Relaxed structures from a DFT study of these cases:
- an O vacancy with added N near the interface of amorphous Al2O3 on bixbyite In2O3(001)
- an O vacancy near the interface of amorphous Al2O3 on bixbyite In2O3(001)

They can include metastable forms and reference structures, such as a clean host or a free molecule. Learned potentials proposed many of the starting structures, and made any amorphous part.

A periodic cell (Al44In48NO137, charge +2, net moment 1 μB), relaxed in r2SCAN:
230
Lattice="10.1571 0 0 0 10.1571 0 0 0 26.5713" pbc="T T T"
O 6.711 4.133 0.052
O 2.13 4.543 0.162
O 3.907 9.352 0.307
In 0.193 4.951 1.002
In 2.642 7.728 0.972
In 0.223 9.802 1.068
In 7.963 2.719 1.166
In 2.763 2.769 1.179
In 5.311 5.406 1.166
In 7.633 7.72 1.177
In 5.267 0.499 1.289
O 9.33 1.231 2.069
O 1.224 6.413 2.112
O 6.338 9.077 2.133
O 4.271 3.974 2.191
O 4.01 6.748 2.304
O 1.732 9.137 2.407
O 3.676 1.301 2.54
O 8.831 4.155 2.473
O 6.774 6.287 2.49
O 9.102 8.643 2.463
O 6.537 1.718 2.578
O 1.417 3.62 2.592
In 7.854 0.11 3.332
In 2.699 5.209 3.302
In 10.035 2.679 3.672
In 0.506 7.734 3.654
In 5.535 7.713 3.66
In 4.954 2.647 3.755
In 2.687 0.129 3.993
In 7.818 5.206 4.036
O 4.03 8.695 4.738
O 8.787 1.26 4.848
O 1.386 1.696 4.814
O 6.482 3.65 4.808
O 9.129 6.791 4.786
O 6.816 9.164 4.839
O 3.691 4.111 4.88
O 1.758 6.33 4.853
O 9.243 4.014 5.243
O 6.353 6.412 5.22
O 1.278 9.092 5.202
O 4.133 1.308 5.266
In 0.186 0.481 6.215
In 2.724 2.682 6.218
In 7.816 2.678 6.218
In 5.256 4.874 6.225
In 0.186 5.565 6.21
In 2.704 7.752 6.202
In 7.785 7.759 6.199
In 5.263 9.942 6.197
O 6.375 1.339 7.171
O 1.301 4.027 7.193
O 4.132 6.416 7.173
O 9.215 9.103 7.169
O 6.832 4.103 7.545
O 8.765 6.343 7.541
O 3.675 9.184 7.534
O 1.753 1.26 7.571
O 9.15 1.711 7.634
O 1.369 6.799 7.63
O 6.446 8.729 7.615
O 4.06 3.639 7.658
In 7.789 0.145 8.393
In 2.712 5.22 8.409
In 0.534 2.684 8.75
In 4.896 7.773 8.729
In 9.985 7.771 8.742
In 5.607 2.673 8.757
In 2.722 0.15 9.092
In 7.802 5.23 9.071
O 6.448 6.81 9.83
O 6.829 1.252 9.945
O 4.055 1.713 9.929
O 9.151 3.652 9.861
O 3.658 6.366 9.931
O 1.361 8.747 9.88
O 8.762 9.201 9.941
O 1.749 4.112 9.979
O 1.291 1.346 10.346
O 6.402 4.038 10.288
O 9.224 6.425 10.319
O 4.134 9.13 10.322
In 5.261 5.569 11.219
In 5.236 0.51 11.319
In 2.707 2.661 11.329
In 7.826 2.701 11.261
In 0.171 4.87 11.281
In 2.698 7.801 11.27
In 7.774 7.776 11.257
In 0.165 9.985 11.298
O 4.163 4.017 12.167
O 1.242 6.425 12.333
O 6.337 9.111 12.28
O 9.242 1.378 12.37
O 6.469 1.8 12.631
O 8.793 4.115 12.649
O 6.83 6.333 12.582
O 4.032 6.815 12.621
O 9.12 8.772 12.668
O 1.726 9.179 12.675
O 1.394 3.638 12.754
O 3.663 1.301 12.854
In 7.746 0.149 13.398
In 2.733 5.262 13.367
In 4.95 2.778 13.81
In 5.543 7.639 13.805
In 0.454 7.742 13.812
In 10.026 2.752 13.917
In 7.909 5.314 14.148
In 2.646 0.045 14.284
O 3.842 4.305 14.832
O 8.898 7.043 14.851
O 4.24 8.959 14.883
O 6.702 3.63 15.044
O 6.886 9.051 15.01
O 8.706 1.153 15.176
O 5.819 1.318 15.197
O 1.12 1.475 15.159
O 2.106 6.362 15.223
O 6.152 6.206 15.269
O 9.33 4.158 15.387
O 1.139 8.963 15.45
Al 7.295 2.093 15.754
Al 5.42 9.895 15.764
Al 8.002 8.079 15.966
Al 0.007 0.207 16.116
N 3.295 1.256 16.224
Al 6.007 4.771 16.242
Al 3.063 5.031 16.279
O 1.582 4.013 16.462
Al 1.683 7.385 16.664
Al 1.778 2.273 16.844
Al 0.006 4.841 16.781
O 9.123 9.102 16.907
O 4.614 4.148 17.151
O 0.12 6.573 17.231
O 7.464 4.886 17.375
O 7.067 7.635 17.379
O 7.302 2.117 17.518
O 5.646 9.917 17.483
O 0.562 1.157 17.581
O 2.973 6.278 17.599
O 1.409 8.602 17.995
Al 7.985 3.487 18.45
O 9.756 4.004 18.401
Al 7.485 6.304 18.412
Al 9.816 8.159 18.355
O 2.37 2.89 18.543
Al 5.859 8.389 18.54
Al 4.115 3.277 18.594
Al 6.474 0.88 18.664
O 4.151 8.213 18.974
Al 0.685 0.75 19.32
O 4.946 1.839 19.328
Al 3.673 6.431 19.321
O 5.991 6.563 19.279
Al 2.549 8.794 19.304
Al 1.047 3.64 19.519
O 8.782 6.971 19.454
O 6.773 9.471 19.593
O 9.69 9.553 19.627
O 6.865 3.987 19.702
O 4.165 4.629 19.707
O 2.391 0.322 19.768
O 7.665 1.517 19.969
O 2.119 7.29 20.122
O 0.243 2.22 20.247
Al 5.859 5.34 20.615
O 1.788 4.764 20.664
Al 8.181 9.916 20.651
Al 3.904 1.04 20.754
Al 6.483 2.613 20.897
O 4.331 6.379 21.197
Al 8.46 6.84 21.256
O 3.062 2.456 21.521
Al 3.594 4.25 21.501
Al 1.489 6.353 21.471
O 5.535 1.244 21.693
Al 9.299 2.334 21.689
O 3.698 9.514 21.748
O 5.405 3.961 21.777
O 7.177 5.777 21.759
O 7.858 8.442 21.789
O 9.102 0.591 22.041
O 9.942 6.174 21.982
O 7.766 3.053 22.058
Al 3.958 7.765 22.192
O 0.2 3.416 22.644
O 2.32 7.33 22.748
Al 1.894 2.812 22.937
O 1.446 0.937 22.951
Al 6.827 4.25 23.085
O 2.817 4.471 23.092
Al 2.897 10.146 23.187
Al 6.967 8.355 23.345
Al 10.11 0.062 23.401
Al 5.697 1.186 23.437
Al 9.877 4.996 23.411
O 5.22 7.851 23.479
O 0.055 8.552 23.941
O 6.89 10.058 23.991
O 4.089 0.893 24.109
O 6.172 2.724 24.112
O 8.312 4.717 24.134
O 5.91 5.36 24.252
O 7.865 7.344 24.45
O 0.865 5.82 24.506
Al 1.716 7.613 24.495
O 2.527 9.247 24.606
O 1.752 2.987 24.706
O 9.479 1.049 24.793
Al 4.916 6.693 24.87
Al 2.482 4.78 24.955
O 3.188 6.672 25.257
Al 7.896 0.413 25.388
Al 7.423 5.705 25.375
Al 9.386 7.779 25.391
Al 0.505 2.169 25.605
O 4.302 4.376 25.604
Al 3.239 0.376 25.739
Al 5.552 3.002 25.732
O 6.027 6.816 26.306
O 0.881 8.011 26.279
O 8.567 9.186 26.315
O 6.866 1.39 26.403
O 1.613 1.059 26.547
O 4.274 1.874 26.465
O 8.799 6.338 26.533
O 9.67 3.222 26.55

A periodic cell (Al44In48NO137, charge +2, net moment 1 μB), relaxed in r2SCAN:
230
Lattice="10.1571 0 0 0 10.1571 0 0 0 26.5713" pbc="T T T"
O 6.528 4.054 0.111
O 1.978 4.54 0.268
O 3.888 9.472 0.341
In 2.683 7.776 0.952
In 7.883 2.702 1.117
In 0.096 4.967 1.075
In 7.607 7.759 1.14
In 0.218 9.839 1.065
In 5.294 0.575 1.246
In 2.711 2.8 1.224
In 5.346 5.434 1.244
O 9.314 1.246 2.086
O 1.201 6.448 2.132
O 6.312 9.101 2.125
O 4.209 4.036 2.221
O 4.006 6.792 2.324
O 1.72 9.17 2.404
O 3.66 1.341 2.534
O 8.744 4.142 2.476
O 6.788 6.344 2.514
O 9.073 8.667 2.463
O 6.505 1.748 2.618
O 1.371 3.639 2.67
In 7.822 0.126 3.308
In 2.653 5.25 3.294
In 0.472 7.763 3.635
In 5.508 7.764 3.644
In 4.909 2.676 3.747
In 9.971 2.68 3.662
In 2.653 0.159 3.969
In 7.78 5.226 4.038
O 3.99 8.725 4.739
O 1.333 1.702 4.816
O 6.428 3.685 4.814
O 9.094 6.81 4.788
O 6.777 9.199 4.84
O 8.73 1.272 4.858
O 3.639 4.14 4.893
O 1.718 6.349 4.869
O 6.301 6.443 5.221
O 1.235 9.111 5.197
O 4.08 1.339 5.267
O 9.192 4.029 5.25
In 0.135 0.495 6.192
In 2.663 2.704 6.193
In 7.76 2.697 6.197
In 5.199 4.904 6.204
In 0.14 5.584 6.188
In 2.653 7.776 6.182
In 7.734 7.78 6.171
In 5.209 9.962 6.17
O 6.313 1.361 7.156
O 1.236 4.042 7.199
O 4.077 6.437 7.178
O 9.159 9.122 7.151
O 6.769 4.12 7.543
O 8.703 6.36 7.535
O 3.622 9.202 7.519
O 1.686 1.286 7.569
O 9.084 1.728 7.633
O 1.317 6.809 7.627
O 6.393 8.745 7.606
O 3.99 3.666 7.651
In 7.725 0.166 8.346
In 2.651 5.233 8.38
In 0.465 2.703 8.728
In 5.537 2.697 8.715
In 4.841 7.79 8.699
In 9.914 7.784 8.699
In 2.652 0.156 9.059
In 7.732 5.253 9.051
O 6.371 6.82 9.831
O 1.283 8.756 9.827
O 6.766 1.27 9.918
O 3.986 1.726 9.878
O 9.09 3.679 9.855
O 3.602 6.348 9.929
O 8.671 9.22 9.909
O 1.68 4.148 9.995
O 1.213 1.369 10.344
O 6.322 4.061 10.28
O 9.158 6.462 10.318
O 4.06 9.123 10.293
In 5.183 0.515 11.244
In 7.737 2.721 11.209
In 5.195 5.587 11.235
In 2.626 7.752 11.195
In 7.676 7.805 11.226
In 0.056 10.002 11.22
In 2.657 2.687 11.284
In 0.11 4.917 11.254
O 4.082 4.036 12.171
O 6.234 9.129 12.271
O 9.142 1.385 12.382
O 1.154 6.403 12.432
O 1.639 9.112 12.506
O 6.417 1.827 12.607
O 8.698 4.178 12.59
O 6.754 6.375 12.599
O 9 8.818 12.616
O 3.659 1.285 12.724
O 3.958 6.85 12.655
O 1.353 3.58 12.809
In 7.614 0.151 13.42
In 2.685 5.274 13.421
In 4.908 2.763 13.793
In 9.849 2.828 13.791
In 5.492 7.684 13.848
In 0.317 7.865 13.777
In 2.661 10.087 13.993
In 7.867 5.367 14.126
O 3.873 4.298 14.815
O 8.877 7.068 14.865
O 4.171 9.014 14.897
O 6.833 9.07 15.037
O 0.857 9.549 15.03
O 6.736 3.641 15.06
O 5.864 1.299 15.155
O 8.817 1.277 15.235
O 9.36 4.181 15.312
O 6.175 6.223 15.311
O 2.729 1.527 15.447
O 2.218 6.326 15.379
Al 7.29 2.103 15.777
Al 5.153 10.055 15.931
Al 7.898 8.04 15.984
Al 9.97 0.173 16.198
Al 6.079 4.772 16.288
Al 3.121 4.869 16.318
N 3.549 1.089 16.537
O 1.615 3.839 16.456
Al 0.019 4.679 16.774
Al 1.744 6.997 16.943
O 9.114 8.996 16.941
Al 2.039 2.185 17.032
O 4.679 4.06 17.142
O 0.101 6.4 17.255
O 7.516 4.825 17.429
O 7.086 7.543 17.435
O 0.669 1.114 17.48
O 7.313 2.042 17.533
O 5.691 9.82 17.564
O 2.895 5.94 17.789
O 1.474 8.446 17.939
O 9.783 3.871 18.377
Al 9.858 8.099 18.391
Al 8.01 3.386 18.5
Al 7.611 6.254 18.479
O 2.488 2.864 18.623
Al 4.252 3.229 18.643
Al 5.887 8.26 18.643
Al 6.515 0.792 18.721
O 4.149 7.978 18.955
Al 0.753 0.716 19.302
Al 2.607 8.71 19.321
O 5.015 1.772 19.369
Al 1.097 3.633 19.499
Al 3.427 6.22 19.519
O 6.218 6.575 19.453
O 8.927 6.934 19.49
O 9.747 9.539 19.574
O 2.452 0.264 19.71
O 6.913 3.909 19.743
O 4.331 4.569 19.745
O 6.807 9.412 19.66
O 7.739 1.478 19.979
O 0.323 2.183 20.213
O 2.094 7.335 20.28
O 1.915 4.894 20.376
Al 5.968 5.316 20.671
Al 8.244 9.836 20.687
Al 3.971 1.01 20.799
Al 6.539 2.565 20.954
O 4.31 6.31 21.25
Al 8.598 6.788 21.311
O 3.132 2.471 21.54
Al 3.73 4.225 21.51
Al 9.335 2.274 21.649
O 5.585 1.224 21.74
Al 1.682 6.207 21.691
O 5.489 3.942 21.843
O 7.352 5.667 21.762
O 7.928 8.377 21.817
O 3.744 9.524 21.763
O 9.193 0.534 22.015
O 10.08 6.127 22.038
O 7.813 2.948 22.119
Al 4.023 7.761 22.243
O 0.212 3.424 22.524
O 2.577 4.677 22.796
O 1.493 0.987 22.937
Al 1.877 2.861 22.878
O 2.418 7.392 22.867
Al 6.971 4.22 23.135
Al 2.938 0.019 23.206
Al 0.022 0.071 23.421
Al 9.976 4.971 23.447
Al 6.978 8.3 23.374
Al 5.756 1.185 23.499
O 5.252 7.768 23.512
O 0.124 8.569 23.954
O 6.934 10.03 23.986
O 4.122 0.939 24.113
O 6.196 2.732 24.175
O 8.454 4.655 24.2
O 6.145 5.404 24.171
O 7.979 7.358 24.443
O 1.691 3.141 24.639
O 0.881 5.888 24.574
Al 1.772 7.721 24.562
O 2.504 9.373 24.656
O 9.51 1.069 24.779
Al 4.861 6.368 24.911
Al 2.372 4.885 25.153
Al 7.502 5.782 25.297
Al 7.947 0.365 25.39
O 4.155 4.599 25.361
O 3.161 6.819 25.431
Al 9.467 7.768 25.406
Al 0.486 2.252 25.596
Al 5.305 3.269 25.598
Al 3.243 0.483 25.759
O 6.047 6.75 26.296
O 0.901 8.079 26.319
O 8.631 9.154 26.307
O 4.241 2.011 26.431
O 1.607 1.168 26.54
O 6.95 1.19 26.514
O 9.606 3.232 26.564
O 8.812 6.345 26.556

A periodic cell (Al44In48NO137, charge +3), relaxed in r2SCAN:
230
Lattice="10.1571 0 0 0 10.1571 0 0 0 26.5713" pbc="T T T"
O 1.592 1.093 -0.001
O 9.612 3.215 0
O 6.636 4.092 0.074
O 2.002 4.548 0.211
O 3.888 9.428 0.314
In 2.663 7.748 0.941
In 0.117 4.957 1.046
In 7.897 2.698 1.143
In 0.213 9.81 1.08
In 5.28 0.542 1.248
In 2.727 2.798 1.192
In 5.309 5.408 1.186
In 7.604 7.73 1.154
O 9.311 1.229 2.087
O 1.201 6.429 2.12
O 6.311 9.085 2.125
O 4.223 4.005 2.213
O 3.995 6.768 2.3
O 1.721 9.137 2.404
O 3.658 1.321 2.521
O 8.771 4.138 2.477
O 6.763 6.305 2.497
O 9.073 8.645 2.464
O 6.506 1.73 2.61
O 1.383 3.623 2.634
In 7.821 0.11 3.309
In 2.662 5.228 3.284
In 0.477 7.739 3.634
In 5.503 7.731 3.63
In 4.913 2.655 3.739
In 9.988 2.67 3.653
In 2.659 0.138 3.958
In 7.779 5.207 4.024
O 3.997 8.701 4.731
O 1.342 1.687 4.807
O 6.434 3.662 4.81
O 9.098 6.788 4.781
O 6.781 9.176 4.834
O 8.741 1.254 4.854
O 3.643 4.121 4.886
O 1.724 6.327 4.859
O 9.2 4.01 5.244
O 6.306 6.423 5.214
O 1.245 9.092 5.194
O 4.088 1.316 5.259
In 0.144 0.478 6.181
In 2.673 2.683 6.183
In 7.77 2.677 6.187
In 5.208 4.882 6.192
In 0.148 5.561 6.176
In 2.662 7.755 6.171
In 7.741 7.76 6.157
In 5.219 9.941 6.158
O 9.168 9.104 7.145
O 6.322 1.339 7.154
O 1.246 4.022 7.195
O 4.088 6.416 7.172
O 6.778 4.099 7.539
O 8.714 6.343 7.528
O 3.636 9.181 7.517
O 1.699 1.266 7.564
O 9.094 1.71 7.631
O 3.999 3.641 7.649
O 1.329 6.789 7.62
O 6.407 8.725 7.601
In 7.737 0.146 8.334
In 2.662 5.211 8.364
In 0.48 2.683 8.715
In 5.55 2.676 8.704
In 4.856 7.771 8.683
In 9.927 7.766 8.68
In 2.673 0.14 9.049
In 7.745 5.235 9.035
O 9.109 3.666 9.85
O 6.383 6.804 9.83
O 1.296 8.738 9.818
O 6.783 1.247 9.919
O 4.007 1.709 9.895
O 3.617 6.324 9.919
O 8.684 9.206 9.909
O 1.698 4.132 9.998
O 1.238 1.352 10.342
O 6.34 4.039 10.277
O 9.171 6.447 10.311
O 4.076 9.103 10.3
In 5.207 0.494 11.237
In 7.762 2.704 11.189
In 0.123 4.904 11.238
In 5.207 5.567 11.209
In 2.634 7.722 11.168
In 7.697 7.785 11.211
In 0.078 9.982 11.198
In 2.67 2.674 11.279
O 4.101 4.029 12.174
O 6.257 9.114 12.29
O 9.181 1.377 12.366
O 1.161 6.381 12.432
O 1.66 9.077 12.498
O 6.453 1.81 12.608
O 8.72 4.164 12.594
O 6.769 6.353 12.595
O 9.026 8.796 12.615
O 3.959 6.827 12.65
O 3.681 1.291 12.765
O 1.375 3.558 12.818
In 7.675 0.147 13.378
In 2.686 5.253 13.417
In 4.957 2.792 13.76
In 9.867 2.824 13.792
In 5.5 7.643 13.811
In 0.348 7.853 13.777
In 2.707 10.038 13.954
In 7.888 5.355 14.12
O 3.825 4.246 14.832
O 8.909 7.048 14.869
O 4.217 9.016 14.903
O 6.717 3.664 15.039
O 6.872 9.066 15.037
O 0.885 9.591 15.019
O 5.857 1.327 15.169
O 8.815 1.271 15.216
O 6.194 6.236 15.325
O 9.342 4.143 15.354
O 2.22 6.356 15.38
O 2.578 1.471 15.524
Al 7.307 2.138 15.754
Al 5.39 9.944 15.818
Al 7.928 8.009 15.981
Al 9.976 0.186 16.196
Al 6.101 4.778 16.307
Al 3.126 4.912 16.324
N 3.424 1.267 16.492
O 1.588 3.916 16.492
Al 10.112 4.702 16.835
Al 1.743 7.018 16.949
O 9.114 9.006 16.923
Al 1.916 2.314 17.15
O 4.678 4.093 17.165
O 0.102 6.425 17.3
O 7.553 4.821 17.431
O 7.099 7.559 17.44
O 0.614 1.158 17.517
O 7.3 2.08 17.501
O 5.696 9.859 17.515
O 2.954 6.014 17.789
O 1.448 8.509 17.875
Al 9.829 8.109 18.381
O 9.786 3.898 18.466
Al 7.553 6.238 18.494
Al 8.011 3.338 18.58
Al 5.903 8.33 18.605
Al 6.48 0.857 18.68
O 2.441 2.962 18.706
Al 4.223 3.3 18.687
O 4.161 8.114 18.922
Al 2.583 8.78 19.237
Al 0.701 0.746 19.349
O 4.966 1.8 19.337
O 6.092 6.576 19.38
Al 3.637 6.379 19.468
O 8.852 6.965 19.495
O 6.795 9.483 19.633
O 9.718 9.547 19.588
O 2.413 0.306 19.686
Al 1.078 3.674 19.661
O 6.855 3.977 19.725
O 4.256 4.632 19.791
O 7.715 1.584 19.897
O 2.085 7.34 20.12
O 0.293 2.197 20.284
O 1.87 4.844 20.698
Al 5.908 5.347 20.685
Al 8.208 9.883 20.69
Al 3.967 1.037 20.799
Al 6.535 2.621 20.954
O 4.341 6.412 21.238
Al 8.508 6.847 21.312
O 3.107 2.46 21.534
Al 1.526 6.418 21.526
Al 3.666 4.239 21.589
O 5.603 1.246 21.718
O 3.724 9.54 21.747
Al 9.379 2.314 21.761
O 5.468 3.959 21.834
O 7.277 5.727 21.758
O 7.86 8.432 21.815
O 9.14 0.567 22.03
O 9.996 6.195 22.01
O 7.834 3.018 22.088
Al 4.01 7.792 22.276
O 0.278 3.457 22.607
O 2.361 7.381 22.778
O 1.449 0.966 22.921
Al 1.943 2.822 22.99
Al 6.933 4.238 23.133
O 2.867 4.463 23.147
Al 2.903 0.023 23.187
Al 10.142 0.055 23.426
Al 9.951 5.011 23.436
Al 6.95 8.324 23.4
Al 5.726 1.197 23.49
O 5.228 7.799 23.548
O 0.093 8.549 23.935
O 6.902 10.048 24
O 4.084 0.951 24.086
O 6.179 2.745 24.156
O 8.421 4.68 24.171
O 6.092 5.407 24.176
O 7.949 7.347 24.438
O 0.911 5.857 24.515
Al 1.744 7.673 24.535
O 2.502 9.33 24.616
O 1.722 3.008 24.737
O 9.483 1.051 24.783
Al 4.873 6.428 24.939
Al 2.457 4.814 25.056
Al 7.48 5.749 25.335
O 3.16 6.788 25.345
Al 7.919 0.369 25.407
Al 9.435 7.771 25.407
Al 0.473 2.189 25.64
O 4.252 4.618 25.609
Al 5.374 3.229 25.652
Al 3.226 0.446 25.75
O 6.063 6.778 26.301
O 0.893 8.047 26.288
O 8.608 9.154 26.314
O 4.251 1.972 26.424
O 6.917 1.234 26.497
O 8.818 6.337 26.544

A periodic cell (Al44In48NO137, charge +4, net moment 1 μB), relaxed in r2SCAN:
230
Lattice="10.1571 0 0 0 10.1571 0 0 0 26.5713" pbc="T T T"
O 6.704 4.144 0.051
O 2.12 4.549 0.166
O 3.896 9.358 0.294
In 0.181 4.956 1.008
In 2.633 7.74 0.977
In 0.211 9.816 1.071
In 7.949 2.726 1.166
In 2.75 2.773 1.178
In 5.299 5.408 1.169
In 7.62 7.728 1.181
In 5.253 0.501 1.283
O 9.314 1.238 2.076
O 1.214 6.42 2.108
O 6.322 9.083 2.137
O 4.258 3.977 2.194
O 3.996 6.752 2.305
O 1.717 9.142 2.407
O 3.663 1.302 2.538
O 8.817 4.157 2.479
O 6.759 6.291 2.495
O 9.086 8.652 2.465
O 6.522 1.723 2.574
O 1.404 3.621 2.594
In 7.835 0.114 3.327
In 2.685 5.21 3.291
In 0.485 7.733 3.643
In 4.937 2.645 3.746
In 10.018 2.679 3.666
In 5.516 7.713 3.652
In 2.669 0.129 3.983
In 7.795 5.202 4.03
O 4.013 8.696 4.738
O 1.363 1.689 4.815
O 6.458 3.643 4.822
O 1.737 6.321 4.848
O 9.111 6.787 4.787
O 6.798 9.168 4.843
O 8.763 1.255 4.86
O 3.669 4.108 4.885
O 9.215 4.005 5.248
O 6.331 6.409 5.226
O 1.258 9.086 5.201
O 4.118 1.309 5.269
In 0.161 0.471 6.2
In 2.702 2.675 6.202
In 7.792 2.668 6.211
In 5.234 4.865 6.213
In 0.166 5.555 6.183
In 2.681 7.746 6.175
In 7.763 7.754 6.182
In 5.246 9.939 6.18
O 6.348 1.33 7.208
O 1.267 4.014 7.19
O 4.107 6.405 7.165
O 9.188 9.1 7.173
O 8.741 6.327 7.543
O 3.657 9.174 7.528
O 1.723 1.258 7.571
O 6.803 4.084 7.571
O 1.349 6.787 7.618
O 6.431 8.726 7.617
O 9.112 1.704 7.652
O 4.033 3.627 7.671
In 7.76 0.141 8.386
In 2.68 5.208 8.367
In 0.5 2.676 8.729
In 9.954 7.749 8.698
In 4.873 7.764 8.685
In 5.587 2.664 8.755
In 2.705 0.138 9.059
In 7.787 5.205 9.061
O 6.415 6.792 9.809
O 1.325 8.732 9.841
O 4.051 1.69 9.939
O 9.122 3.621 9.919
O 3.621 6.348 9.91
O 8.722 9.185 9.937
O 6.811 1.228 10.022
O 1.716 4.113 9.97
O 1.273 1.332 10.341
O 6.39 4.009 10.338
O 9.189 6.408 10.328
O 4.11 9.106 10.325
In 5.216 5.574 11.155
In 2.653 7.766 11.202
In 7.735 7.768 11.214
In 0.131 9.955 11.227
In 5.214 0.47 11.319
In 2.687 2.662 11.259
In 7.787 2.675 11.301
In 0.14 4.853 11.261
O 4.12 4.037 12.128
O 1.194 6.394 12.331
O 6.317 9.093 12.335
O 9.242 1.353 12.355
O 6.773 6.332 12.542
O 3.983 6.824 12.61
O 1.667 9.128 12.608
O 1.397 3.615 12.732
O 9.087 8.743 12.66
O 6.443 1.736 12.803
O 8.803 4.068 12.768
O 3.66 1.293 12.854
In 7.792 0.122 13.398
In 2.7 5.272 13.352
In 4.899 2.865 13.724
In 5.497 7.628 13.766
In 0.399 7.703 13.789
In 10.139 2.643 13.864
In 7.806 5.325 14.077
In 2.597 10.132 14.145
O 3.737 4.241 14.816
O 8.815 7.007 14.852
O 4.199 8.977 14.906
O 6.593 3.452 15.083
O 6.865 9.181 15.086
O 8.838 1.137 15.155
O 1.332 1.442 15.204
O 6.104 6.112 15.206
O 2.103 6.364 15.206
O 1.119 8.945 15.39
O 9.193 3.817 15.585
O 4.556 1.376 15.685
Al 7.942 2.539 15.839
Al 5.383 9.768 15.878
Al 7.989 8.091 16.005
Al 0.075 0.147 16.141
Al 6.015 4.716 16.275
Al 3.016 5.026 16.27
O 1.494 4.022 16.423
N 3.716 1.688 16.578
Al 1.643 7.324 16.67
Al 1.763 2.308 16.846
Al 10.066 4.773 16.882
O 9.138 9.081 16.923
O 4.573 4.216 17.144
O 0.064 6.526 17.199
O 7.342 2.123 17.427
O 7.482 4.837 17.373
O 7.03 7.595 17.379
O 5.637 9.918 17.549
O 0.593 1.153 17.575
O 2.872 6.237 17.616
O 1.406 8.587 17.953
Al 7.496 6.251 18.443
Al 9.826 8.138 18.386
O 2.353 2.934 18.515
O 9.729 3.972 18.489
Al 6.504 0.943 18.642
Al 4.107 3.319 18.594
Al 7.975 3.344 18.651
Al 5.898 8.377 18.652
O 4.147 8.158 18.95
Al 0.712 0.764 19.338
O 4.965 1.891 19.301
Al 2.558 8.802 19.276
Al 3.531 6.407 19.355
O 6.115 6.681 19.414
O 8.815 6.965 19.457
Al 1.057 3.646 19.572
O 6.844 9.579 19.606
O 9.725 9.557 19.632
O 2.428 0.337 19.711
O 6.827 4.13 19.713
O 4.16 4.674 19.695
O 7.693 1.778 19.814
O 2.048 7.331 20.114
O 0.27 2.21 20.277
O 1.809 4.818 20.647
Al 5.84 5.425 20.671
Al 8.25 9.834 20.697
Al 3.924 1.065 20.754
Al 6.456 2.708 20.901
O 4.279 6.41 21.195
Al 8.456 6.809 21.273
O 3.058 2.482 21.489
Al 3.587 4.277 21.513
Al 1.474 6.386 21.502
O 5.569 1.279 21.656
Al 9.302 2.358 21.715
O 3.704 9.542 21.731
O 5.386 4.001 21.785
O 7.162 5.796 21.831
O 7.871 8.419 21.791
O 9.073 0.61 22.023
O 7.767 3.091 22.041
O 9.937 6.164 21.994
Al 3.95 7.795 22.218
O 0.207 3.441 22.636
O 2.307 7.371 22.75
O 1.428 0.951 22.913
Al 1.895 2.824 22.944
Al 6.832 4.27 23.117
O 2.803 4.484 23.09
Al 2.884 0.012 23.173
Al 10.101 0.076 23.405
Al 5.702 1.198 23.419
Al 9.877 5.004 23.441
Al 6.97 8.35 23.36
O 5.221 7.86 23.481
O 0.039 8.568 23.934
O 6.894 10.067 23.97
O 4.083 0.92 24.074
O 6.174 2.736 24.099
O 8.315 4.714 24.16
O 5.905 5.369 24.27
O 0.868 5.838 24.509
O 7.865 7.344 24.46
Al 1.709 7.635 24.512
O 2.517 9.274 24.593
O 1.741 2.995 24.705
O 9.466 1.075 24.773
Al 4.917 6.705 24.886
Al 2.479 4.797 24.968
O 3.186 6.686 25.252
Al 7.887 0.428 25.383
Al 7.419 5.704 25.402
Al 9.379 7.792 25.4
Al 0.494 2.182 25.611
O 4.296 4.378 25.602
Al 3.231 0.393 25.734
Al 5.551 3.002 25.729
O 6.024 6.827 26.319
O 0.879 8.027 26.269
O 8.561 9.206 26.314
O 6.848 1.406 26.389
O 1.599 1.067 26.544
O 4.26 1.877 26.453
O 8.796 6.35 26.545
O 9.657 3.23 26.554
